Relaxed structures from a DFT study of these cases:
- an O vacancy with added 2 Cl near the interface of amorphous Al2O3 on amorphous InGaZnO4
- an O vacancy near the interface of amorphous Al2O3 on amorphous InGaZnO4

They can include metastable forms and reference structures, such as a clean host or a free molecule. Learned potentials proposed many of the starting structures, and made any amorphous part.

A periodic cell (Al52Cl2Ga20In20O157Zn20, charge +1, net moment 1 μB), relaxed in r2SCAN:
271
Lattice="11 0 0 0 11 0 0 0 25.6374" pbc="T T T"
O 7.587 9.489 0.225
O 0.292 9.919 0.233
Ga 8.303 3.744 0.319
In 2.568 3.959 0.5
Zn 7.002 0.27 0.74
Zn 3.577 0.542 0.715
O 5.712 7.178 0.679
Ga 5.692 5.29 1.084
O 8.974 5.323 1.091
In 3.578 7.507 1.102
In 9.421 9.101 1.064
O 5.835 3.237 1.168
In 10.947 6.15 1.191
O 1.394 7.724 1.156
O 3.839 5.383 1.329
O 3.1 2.215 1.645
O 9.094 2.655 1.604
O 3.334 9.813 1.606
O 0.411 0.975 1.743
Zn 10.995 2.902 1.656
Zn 1.46 9.652 1.857
O 0.929 4.49 2.166
O 5.795 0.296 2.354
O 8.748 10.649 2.411
O 9.624 7.554 2.537
Ga 5.736 2.13 2.562
O 6.395 5.55 2.859
Zn 8.442 5.82 2.95
Ga 10.329 0.322 3.062
O 4.295 7.694 3.086
Ga 2.822 2.048 3.436
Zn 8.811 2.894 3.493
O 0.345 9.74 3.475
In 4.243 9.889 3.502
O 1.017 6.727 3.708
O 7.114 2.119 3.799
O 4.567 2.717 3.89
Zn 4.952 4.73 3.962
Ga 1.294 4.889 3.974
Ga 10.7 7.989 3.989
In 7.346 10.942 4.114
O 2.89 0.398 4.185
O 9.363 4.548 4.246
In 6.052 7.343 4.241
O 1.565 3.018 4.296
Zn 2.855 7.119 4.258
O 10.041 1.47 4.462
O 6.002 9.408 4.468
O 3.162 5.188 4.553
O 7.941 6.908 4.959
O 2.925 8.87 5.047
Zn 1.554 10.213 5.003
O 8.74 10.039 5.419
Ga 5.746 2.456 5.47
O 6.17 4.274 5.502
Zn 0.081 2.933 5.588
O 10.639 8.133 5.789
O 6.658 0.95 5.945
O 0.81 4.901 5.91
In 8.28 5.011 5.945
O 5.032 6.831 6.03
In 9.72 0.515 6.446
In 2.756 4.05 6.367
O 4.177 2.354 6.552
In 8.643 8.244 6.581
O 0.757 10.753 6.677
Zn 0.281 6.538 6.776
In 3.886 8.32 6.835
Zn 2.772 0.944 6.961
O 1.491 2.453 7.04
O 9.728 2.59 7.011
O 4.161 10.443 7.188
Zn 5.61 5.367 7.262
O 9.363 6.315 7.368
O 1.794 7.739 7.474
In 6.36 10.849 7.643
O 6.995 8.841 7.745
O 7.438 4.384 7.755
Ga 0.774 9.281 7.813
O 3.966 4.516 7.986
O 8.434 0.409 8.148
In 8.093 2.544 8.503
Ga 4.41 2.728 8.503
O 6.074 1.872 8.631
In 0.216 2.946 8.648
O 10.081 9.085 8.58
O 4.204 8.377 8.944
Zn 8.464 5.529 8.995
O 3.304 1.197 9.067
O 5.897 6.094 9.088
Ga 3.844 10.28 9.06
O 1.947 9.81 9.236
Zn 2.328 7.695 9.47
O 9.477 3.834 9.603
In 6.281 8.09 9.574
O 10.919 1.149 9.662
O 1.714 3.769 9.784
O 0.514 6.887 9.849
O 5.609 10.406 9.821
In 9.359 10.874 9.99
Zn 1.638 0.504 10.121
Ga 9.981 7.865 10.067
O 8.247 7.121 10.151
O 4.561 3.43 10.327
Ga 4.723 5.312 10.28
Zn 6.147 1.354 10.537
O 8.104 1.51 10.594
O 3.206 6.455 10.681
Ga 2.892 2.983 11.073
In 1.178 5.328 11.111
O 9.855 9.312 11.296
In 9.317 2.901 11.612
O 2.213 1.404 11.709
O 5.55 6.132 11.772
O 3.169 9.243 11.766
Zn 4.75 10.357 11.884
Zn 7.528 6.278 12.038
Ga 4.22 7.509 11.976
O 5.73 8.694 12.101
O 5.277 1.114 12.2
O 0.068 3.804 12.205
O 2.684 4.356 12.234
O 8.043 4.4 12.386
Cl 10.172 6.393 12.376
O 10.153 1.231 12.822
Ga 0.995 1.321 13.092
Ga 9.797 8.726 13.084
O 8.089 7.847 13.262
Ga 2.281 9.159 13.375
Cl 5.379 3.777 13.62
O 3.349 7.284 13.589
O 0.67 8.266 13.633
Zn 3.439 5.239 13.656
Ga 6.079 1.488 13.776
Ga 6.57 8.689 13.799
Al 0.22 4.038 13.94
O 1.536 10.805 13.961
O 7.767 2.214 14.071
Al 7.986 4.024 14.09
O 6.434 10.479 14.251
O 1.077 2.592 14.397
O 1.315 5.357 14.382
O 9.527 9.87 14.516
In 9.371 0.981 14.825
O 9.644 3.996 14.83
Al 0.792 6.982 14.847
O 7.436 5.482 15.04
O 3.162 9.289 15.103
O 5.729 7.681 15.265
O 5.381 1.457 15.538
O 4.065 5.764 15.488
Al 3.72 7.601 15.452
O 10.217 7.187 15.595
Al 1.952 10.453 15.698
Al 5.797 5.714 15.84
O 3.018 3.448 15.93
Al 6.301 10.999 15.942
Al 8.642 6.454 16.029
Al 9.823 8.957 16.005
Al 2.334 5.102 16.15
O 2.026 7 16.096
Al 1.387 2.518 16.183
O 7.995 0.235 16.39
O 2.256 1.006 16.372
O 10.528 1.884 16.421
Al 4.559 2.788 16.447
O 8.208 8.207 16.383
O 0.442 9.68 16.417
O 0.66 4.234 16.611
Al 9.869 3.584 16.728
O 5.752 4.105 16.736
O 5.565 9.766 16.898
Al 6.523 8.212 16.977
O 8.094 2.819 17.239
O 8.936 5.151 17.223
O 6.659 6.38 17.377
O 4.076 7.725 17.369
Al 7.281 4.331 17.608
O 2.718 10.151 17.744
Al 7.992 1.192 17.868
O 2.577 5.229 17.938
Al 4.213 9.359 17.933
O 4.29 1.962 17.976
Al 0.954 9.588 18.131
Al 2.644 1.051 18.208
O 1.518 2.499 18.198
Al 2.726 6.93 18.249
Al 1.124 4.302 18.523
O 10.249 3.46 18.615
O 1.354 7.96 18.648
O 10.172 9.08 18.638
O 6.522 0.567 18.666
O 6.787 8.493 18.762
O 9.36 0.842 18.898
Al 10.911 1.8 18.85
O 0.86 0.171 18.95
O 0.093 5.727 18.977
Al 7.21 6.775 19.177
O 7.455 4.737 19.338
Al 9.433 4.997 19.284
Al 10.676 7.421 19.252
O 8.948 6.809 19.44
Al 5.14 1.537 19.488
O 4.587 9.38 19.695
Al 9.503 10.294 19.733
Al 6.419 9.969 19.828
O 3.367 0.901 19.931
O 3.471 6.808 19.905
O 1.846 4.227 20.311
O 5.95 6.39 20.375
O 5.988 2.815 20.483
O 0.438 1.876 20.609
O 8.011 10.183 20.579
Al 0.992 0.162 20.817
Al 6.135 4.629 20.794
Al 4.848 7.768 20.761
O 5.599 0.367 20.904
Al 2.952 5.467 20.895
O 2.136 9.77 20.921
O 9.735 4.64 21.02
O 0.123 7.447 21.05
Al 3.818 10.523 20.991
O 10.483 10.281 21.161
Al 1.356 3.018 21.496
O 6.204 8.777 21.508
O 4.333 4.587 21.607
Al 6.581 1.657 21.847
Al 1.757 8.245 21.847
Al 0.01 5.665 21.871
O 1.758 6.331 21.983
O 3.63 8.179 22.068
Al 7.593 9.605 22.195
O 8.246 2.304 22.267
O 7.157 4.842 22.317
Al 8.789 4.111 22.419
O 2.721 2.43 22.509
O 1.026 0.403 22.63
O 0.553 4.035 22.674
O 3.904 10.925 22.803
Al 4.142 3.398 22.923
O 9.068 9.057 23.04
Al 10.615 10.214 22.954
O 6.997 0.099 23.064
O 5.612 2.427 23.142
O 9.797 5.941 23.138
O 0.778 8.811 23.306
Al 2.503 0.85 23.356
O 5.013 6.381 23.649
Al 6.582 5.748 23.738
Al 4.179 7.872 23.689
Al 9.276 7.447 23.819
Al 5.369 10.808 23.807
Al 8.684 1.677 23.891
O 9.991 0.516 24.22
O 9.323 3.519 24.178
O 7.575 7.156 24.22
Al 0.099 3.954 24.348
O 5.371 9.1 24.292
O 4.052 3.494 24.689
O 2.833 8.014 24.782
O 2.175 0.554 25.015
Al 5.707 2.65 25.031
O 6.715 4.594 25.106
Al 1.056 8.377 25.052
O 7.506 1.956 25.202
O 0.994 5.179 25.215
Al 6.577 8.217 25.246
O 5.21 0.82 25.258
O 0.589 2.591 25.348
O 10.271 7.666 25.267
Al 0.461 0.757 25.519

A periodic cell (Al52Cl2Ga20In20O157Zn20, charge +2), relaxed in r2SCAN:
271
Lattice="11 0 0 0 11 0 0 0 25.6374" pbc="T T T"
O 7.589 9.475 0.23
O 0.301 9.909 0.247
Ga 8.313 3.731 0.308
In 2.589 3.928 0.503
Zn 7.006 0.261 0.696
Zn 3.599 0.509 0.695
O 5.713 7.167 0.662
In 9.427 9.081 1.044
Ga 5.712 5.279 1.057
O 8.991 5.303 1.086
In 3.587 7.48 1.091
O 5.881 3.221 1.169
In 10.964 6.131 1.186
O 1.405 7.706 1.164
O 3.862 5.348 1.365
O 3.132 2.179 1.644
O 9.099 2.624 1.592
Zn 10.994 2.882 1.637
O 3.356 9.803 1.628
O 0.45 0.965 1.754
Zn 1.48 9.633 1.844
O 0.942 4.449 2.175
O 5.843 0.271 2.361
O 8.781 10.621 2.42
O 9.626 7.541 2.533
Ga 5.767 2.104 2.552
O 6.398 5.53 2.853
Zn 8.45 5.806 2.918
Ga 10.36 0.298 3.054
O 4.292 7.667 3.087
Ga 2.829 1.987 3.421
Zn 8.835 2.852 3.474
O 0.372 9.714 3.477
In 4.266 9.848 3.517
O 1.001 6.678 3.718
O 7.126 2.118 3.824
O 4.572 2.677 3.876
Zn 4.905 4.69 3.866
Ga 1.28 4.833 3.973
Ga 10.713 7.972 3.97
In 7.363 10.904 4.081
O 2.935 0.36 4.229
O 9.402 4.523 4.189
Zn 2.842 7.074 4.218
In 6.052 7.294 4.232
O 1.61 2.962 4.336
O 10.07 1.436 4.468
O 6.028 9.356 4.47
O 3.152 5.149 4.555
O 7.945 6.85 4.952
Zn 1.58 10.169 4.988
O 2.907 8.789 5.084
Ga 5.721 2.401 5.439
O 8.741 10.01 5.422
O 6.131 4.239 5.466
Zn 0.125 2.854 5.616
O 10.658 8.106 5.784
O 6.593 0.876 5.904
O 0.802 4.837 5.902
In 8.362 4.96 5.891
O 5.011 6.767 6.016
In 9.754 0.477 6.438
In 2.756 3.997 6.353
In 8.652 8.191 6.536
O 4.173 2.329 6.578
Zn 0.284 6.482 6.716
O 0.793 10.711 6.672
In 3.818 8.198 6.869
Zn 2.773 0.887 6.969
O 9.729 2.571 6.997
O 1.508 2.441 7.126
Zn 5.652 5.246 7.112
O 4.13 10.329 7.194
O 9.39 6.255 7.353
In 6.344 10.698 7.545
O 1.724 7.614 7.58
O 7.449 4.328 7.655
O 7.003 8.701 7.706
Ga 0.776 9.224 7.782
O 3.971 4.495 8.007
O 8.392 0.337 8.076
In 8.069 2.472 8.427
Ga 4.401 2.655 8.535
O 6.059 1.804 8.618
O 10.089 9.033 8.561
In 0.194 3.011 8.703
Zn 8.47 5.463 8.944
O 5.893 5.982 8.859
O 4.141 8.246 8.98
O 3.338 1.099 9.071
Ga 3.86 10.17 9.073
O 1.938 9.734 9.228
O 10.914 1.082 9.445
In 6.25 7.955 9.527
O 9.367 3.784 9.579
Zn 2.216 7.647 9.589
O 5.681 10.233 9.68
O 1.621 3.929 9.865
In 9.357 10.863 9.901
Zn 1.616 0.478 9.991
Ga 4.547 5.332 9.963
O 8.29 7.027 10.137
Ga 9.931 7.891 10.058
O 4.453 3.461 10.318
O 0.448 6.954 10.31
Zn 6.212 1.047 10.397
O 8.107 1.473 10.496
O 3.155 6.369 10.734
Ga 2.781 3.037 11.068
O 5.686 6.555 11.257
O 9.715 9.338 11.258
In 1.099 5.354 11.468
O 2.019 1.433 11.572
In 9.121 2.876 11.636
O 3.054 9.233 11.778
Zn 7.564 6.379 11.981
Ga 4.202 7.567 11.961
O 5.742 0.873 12.147
O 10.902 3.699 12.125
O 2.603 4.206 12.436
O 8.204 4.625 12.438
Zn 4.494 10.45 12.361
O 5.534 8.836 12.455
O 10.038 1.202 12.795
Ga 0.873 1.345 13.017
Ga 9.672 8.935 13.07
O 8.11 7.88 13.209
Ga 2 9.179 13.281
Cl 5.538 3.886 13.403
O 0.417 8.203 13.379
O 3.398 7.079 13.518
O 0.606 5.607 13.618
Zn 3.621 5.12 13.668
Cl 3.701 1.029 13.829
Ga 6.157 1.365 13.876
Al 0.028 4.002 13.869
O 1.23 10.761 13.932
O 7.779 2.279 13.973
Ga 6.596 8.727 13.951
Al 7.925 4.109 14.101
O 1.008 2.624 14.326
O 9.451 9.955 14.546
O 6.536 10.508 14.491
Al 0.564 6.952 14.669
In 9.35 1.062 14.858
O 9.551 3.952 14.865
O 2.905 9.165 14.972
O 7.415 5.557 15.068
O 5.685 7.682 15.323
Al 3.592 7.523 15.356
O 4.087 5.727 15.534
O 10.13 7.283 15.602
O 5.68 1.602 15.727
O 1.918 6.754 15.737
Al 1.851 10.447 15.656
O 3.078 3.435 15.888
Al 5.805 5.782 15.907
Al 9.734 9.052 16.049
Al 1.383 2.561 16.112
Al 8.592 6.525 16.091
Al 6.394 0.058 16.204
Al 2.431 5.077 16.245
O 2.208 1.019 16.303
O 10.556 1.933 16.431
O 0.714 4.296 16.394
O 8.125 8.287 16.367
O 0.376 9.716 16.416
O 8.143 0.217 16.511
Al 4.63 2.821 16.504
Al 9.893 3.641 16.712
O 5.772 4.166 16.786
O 5.491 9.76 16.927
Al 6.478 8.241 17.013
O 8.947 5.191 17.224
O 8.137 2.856 17.253
O 3.889 7.712 17.323
O 6.678 6.426 17.41
Al 7.314 4.351 17.637
O 2.681 10.183 17.661
Al 8.047 1.258 17.931
Al 4.128 9.332 17.929
O 4.253 1.984 17.99
O 2.578 5.255 17.981
O 1.545 2.565 18.142
Al 0.928 9.616 18.119
Al 2.622 1.065 18.195
Al 2.724 6.925 18.425
O 6.506 0.593 18.56
O 10.325 3.53 18.573
Al 1.141 4.337 18.614
O 1.357 7.989 18.603
O 10.173 9.131 18.651
Al 10.944 1.845 18.828
O 6.771 8.509 18.777
O 0.882 0.222 18.907
O 0.116 5.785 18.921
O 9.387 0.927 18.976
Al 7.221 6.8 19.21
Al 9.465 5.063 19.275
Al 10.688 7.471 19.324
O 7.486 4.758 19.355
O 8.953 6.851 19.412
Al 5.124 1.53 19.49
O 4.554 9.347 19.679
Al 9.503 10.342 19.747
Al 6.394 9.959 19.837
O 3.359 0.863 19.917
O 3.467 6.791 20.015
O 1.862 4.28 20.364
O 5.954 6.392 20.385
O 6.016 2.807 20.462
O 0.494 1.917 20.569
O 7.997 10.212 20.551
Al 1.002 0.19 20.804
Al 6.165 4.624 20.807
Al 4.864 7.769 20.806
O 5.615 0.362 20.857
O 2.084 9.75 20.891
O 9.796 4.704 20.99
O 0.139 7.463 21.049
Al 3.772 10.463 20.993
Al 2.967 5.48 21.075
O 10.467 10.367 21.167
Al 1.355 3.04 21.526
O 6.225 8.789 21.491
O 4.39 4.567 21.639
Al 6.625 1.659 21.833
Al 1.7 8.182 21.826
Al 0.088 5.762 21.871
O 3.641 8.281 22.061
O 1.859 6.299 22.191
Al 7.617 9.621 22.177
O 8.288 2.337 22.263
O 7.203 4.854 22.313
Al 8.877 4.184 22.419
O 2.728 2.457 22.529
O 1.044 0.436 22.613
O 0.501 4.017 22.68
O 3.917 10.953 22.78
Al 4.173 3.38 22.937
Al 10.634 10.231 22.945
O 7.006 0.107 23.031
O 9.078 9.072 23.034
O 5.638 2.406 23.136
O 9.803 5.932 23.129
O 0.784 8.834 23.314
Al 2.516 0.862 23.351
O 5.038 6.43 23.603
Al 6.597 5.759 23.718
Al 4.168 7.904 23.676
Al 9.293 7.453 23.795
Al 5.382 10.822 23.779
Al 8.731 1.714 23.881
O 10.019 0.528 24.226
O 9.345 3.53 24.212
O 7.592 7.16 24.214
O 5.376 9.118 24.284
Al 0.122 3.949 24.361
O 4.089 3.485 24.702
O 2.846 8.027 24.799
O 2.192 0.531 25.007
Al 5.739 2.64 25.023
Al 1.063 8.373 25.043
O 6.716 4.599 25.094
O 7.527 1.952 25.184
O 1.024 5.163 25.237
Al 6.576 8.215 25.226
O 5.233 0.812 25.254
O 10.285 7.652 25.258
O 0.627 2.581 25.355
Al 0.481 0.744 25.517

A periodic cell (Al52Cl2Ga20In20O157Zn20, charge +2), relaxed in r2SCAN:
271
Lattice="11 0 0 0 11 0 0 0 25.6374" pbc="T T T"
O 7.567 9.471 0.238
O 0.281 9.906 0.239
Ga 8.311 3.715 0.305
In 2.571 3.932 0.513
Zn 6.999 0.257 0.742
Zn 3.58 0.522 0.708
O 5.7 7.17 0.685
In 9.407 9.082 1.044
Ga 5.7 5.278 1.062
O 8.969 5.301 1.066
In 3.569 7.474 1.118
O 5.851 3.226 1.179
In 10.939 6.13 1.155
O 1.389 7.706 1.169
O 3.85 5.346 1.378
O 9.101 2.639 1.615
O 3.124 2.178 1.688
Zn 0.002 2.894 1.665
O 3.299 9.862 1.701
O 0.419 0.962 1.754
Zn 1.431 9.628 1.85
O 0.927 4.496 2.164
O 5.8 0.285 2.4
O 8.723 10.637 2.406
O 9.601 7.53 2.524
Ga 5.711 2.12 2.564
O 6.39 5.549 2.858
Zn 8.43 5.797 2.898
Ga 10.303 0.317 3.041
O 4.276 7.688 3.102
Ga 2.815 2.025 3.468
Zn 8.81 2.884 3.491
O 0.309 9.721 3.469
In 4.212 9.885 3.567
O 7.09 2.152 3.823
O 1.008 6.713 3.759
O 4.559 2.713 3.913
Zn 4.902 4.725 3.887
Ga 1.258 4.869 3.983
Ga 10.664 7.959 3.976
In 7.322 10.926 4.106
O 9.384 4.56 4.198
In 6.053 7.337 4.228
O 1.512 2.992 4.252
Zn 2.852 7.092 4.281
O 2.9 0.453 4.439
O 10.01 1.448 4.458
O 5.97 9.399 4.52
O 3.138 5.151 4.57
O 7.923 6.91 4.994
Zn 1.467 10.12 5.008
O 2.905 8.857 5.07
Ga 5.805 2.468 5.445
O 8.699 10.004 5.411
O 6.171 4.313 5.476
Zn 0.133 2.842 5.602
O 10.621 8.119 5.779
O 0.809 4.863 5.947
In 8.367 5.023 5.913
O 6.688 0.951 5.961
O 4.972 6.809 5.995
In 9.681 0.485 6.421
In 2.765 4.065 6.407
Zn 2.914 0.923 6.576
O 4.257 2.407 6.577
In 8.635 8.234 6.598
O 0.685 10.728 6.654
Zn 0.312 6.543 6.753
In 3.882 8.315 6.856
O 1.587 2.384 7.014
O 9.776 2.558 7.019
Zn 5.658 5.311 7.122
O 4.178 10.451 7.191
O 9.398 6.297 7.364
O 1.783 7.748 7.49
In 6.381 10.823 7.65
O 7.485 4.349 7.694
O 6.983 8.812 7.764
Ga 0.764 9.301 7.818
O 4.004 4.532 8.024
O 8.446 0.388 8.153
In 8.114 2.511 8.507
Ga 4.428 2.676 8.526
In 0.262 2.886 8.62
O 10.076 9.073 8.587
O 6.103 1.847 8.658
O 5.896 6.09 8.839
Zn 8.509 5.493 8.96
O 4.175 8.376 8.964
Ga 3.849 10.319 9.059
O 3.378 1.207 9.211
O 1.948 9.83 9.22
Zn 2.306 7.748 9.509
O 9.488 3.808 9.589
In 6.263 8.031 9.592
O 10.927 1.145 9.7
O 1.733 3.753 9.761
O 5.625 10.355 9.831
O 0.531 6.908 9.887
Ga 4.645 5.345 10.001
In 9.372 10.857 9.991
Zn 1.656 0.507 10.135
O 8.267 7.085 10.102
Ga 9.98 7.864 10.07
O 4.574 3.486 10.314
Zn 6.169 1.259 10.55
O 8.114 1.486 10.604
O 3.179 6.409 10.652
Ga 2.933 2.954 11.053
In 1.162 5.3 11.087
O 5.671 6.425 11.312
O 9.843 9.302 11.3
In 9.309 2.886 11.615
O 2.211 1.407 11.732
O 3.09 9.219 11.729
Ga 4.206 7.534 11.939
Zn 4.634 10.4 11.944
Zn 7.583 6.337 11.994
O 5.243 1.143 12.206
O 0.055 3.809 12.193
O 2.64 4.314 12.244
O 5.602 8.782 12.281
O 8.048 4.443 12.37
Cl 10.137 6.385 12.377
O 10.145 1.247 12.844
Ga 0.989 1.315 13.109
Ga 9.764 8.753 13.099
O 8.048 7.902 13.229
Ga 2.237 9.157 13.364
Cl 5.4 3.913 13.481
O 3.373 7.214 13.547
O 0.639 8.25 13.603
Zn 3.391 5.202 13.685
Ga 6.079 1.482 13.778
Al 0.208 4.036 13.936
Ga 6.551 8.741 13.865
O 7.744 2.259 14.04
O 1.529 10.799 13.973
Al 7.986 4.064 14.089
O 1.292 5.364 14.35
O 6.461 10.545 14.298
O 1.094 2.607 14.389
O 9.524 9.888 14.533
In 9.337 0.998 14.838
O 9.639 3.997 14.815
Al 0.755 6.979 14.837
O 7.438 5.516 15.031
O 3.155 9.268 15.056
O 5.717 7.692 15.29
O 5.373 1.516 15.53
O 4.061 5.767 15.496
Al 3.706 7.592 15.453
O 10.19 7.201 15.592
Al 1.974 10.447 15.72
Al 5.799 5.738 15.842
O 3.017 3.475 15.916
Al 6.287 0.055 15.995
Al 9.824 8.974 16.029
Al 8.616 6.482 16.067
O 2.012 7.004 16.05
Al 1.389 2.53 16.184
Al 2.322 5.127 16.169
O 7.993 0.267 16.408
O 2.265 1.023 16.363
O 10.532 1.903 16.396
O 8.194 8.245 16.382
O 0.452 9.679 16.413
Al 4.548 2.817 16.471
O 0.661 4.248 16.599
Al 9.87 3.595 16.732
O 5.759 4.123 16.721
O 5.543 9.782 16.896
Al 6.516 8.236 16.989
O 8.098 2.827 17.242
O 8.935 5.151 17.216
O 6.681 6.396 17.368
O 4.056 7.718 17.383
Al 7.282 4.335 17.613
O 2.719 10.152 17.699
Al 7.996 1.211 17.895
O 2.579 5.242 17.942
Al 4.204 9.354 17.946
O 4.284 1.98 17.989
Al 0.957 9.586 18.133
Al 2.639 1.053 18.213
O 1.524 2.517 18.193
Al 2.747 6.925 18.329
Al 1.134 4.316 18.547
O 10.26 3.469 18.614
O 10.181 9.092 18.631
O 6.511 0.575 18.654
O 1.374 7.969 18.658
O 6.773 8.501 18.766
O 0.882 0.183 18.937
O 9.374 0.852 18.903
Al 10.922 1.81 18.866
O 0.094 5.747 18.938
Al 7.206 6.782 19.183
O 7.453 4.743 19.337
Al 9.437 5.02 19.274
Al 10.685 7.441 19.311
O 8.943 6.821 19.405
Al 5.133 1.533 19.505
O 4.579 9.369 19.703
Al 9.505 10.298 19.733
Al 6.41 9.97 19.843
O 3.371 0.875 19.93
O 3.473 6.788 19.967
O 1.851 4.256 20.335
O 5.955 6.392 20.386
O 5.999 2.811 20.487
O 0.463 1.879 20.605
O 8.01 10.188 20.57
Al 1 0.158 20.819
Al 6.15 4.625 20.807
Al 4.855 7.767 20.79
O 5.607 0.364 20.91
O 2.115 9.748 20.916
O 9.759 4.694 21.001
Al 2.958 5.471 21.007
O 0.117 7.446 21.049
Al 3.797 10.488 21.008
O 10.472 10.318 21.163
Al 1.351 3.03 21.508
O 6.217 8.781 21.512
O 4.368 4.574 21.64
Al 6.602 1.664 21.848
Al 1.71 8.172 21.817
Al 0.066 5.734 21.867
O 1.839 6.284 22.133
O 3.635 8.224 22.07
Al 7.608 9.614 22.194
O 8.267 2.326 22.27
O 7.184 4.846 22.32
Al 8.848 4.157 22.429
O 2.715 2.441 22.528
O 1.034 0.4 22.633
O 0.496 4.007 22.668
O 3.909 10.938 22.809
Al 4.151 3.382 22.942
Al 10.625 10.206 22.948
O 9.071 9.06 23.048
O 7.018 0.108 23.067
O 9.798 5.92 23.138
O 5.619 2.408 23.156
O 0.778 8.803 23.31
Al 2.504 0.85 23.362
Al 6.587 5.746 23.73
O 5.024 6.408 23.66
Al 4.164 7.89 23.69
Al 9.281 7.44 23.801
Al 5.381 10.817 23.802
Al 8.694 1.677 23.884
O 10.003 0.518 24.229
O 9.334 3.512 24.209
O 7.583 7.147 24.227
O 5.37 9.109 24.292
Al 0.112 3.94 24.351
O 4.06 3.474 24.712
O 2.847 8.041 24.822
O 2.177 0.538 25.022
Al 5.721 2.641 25.037
Al 1.058 8.37 25.045
O 6.703 4.584 25.102
O 7.516 1.949 25.208
O 1.016 5.165 25.213
Al 6.563 8.203 25.235
O 5.225 0.807 25.279
O 10.273 7.65 25.261
O 0.616 2.587 25.368
Al 0.46 0.748 25.518
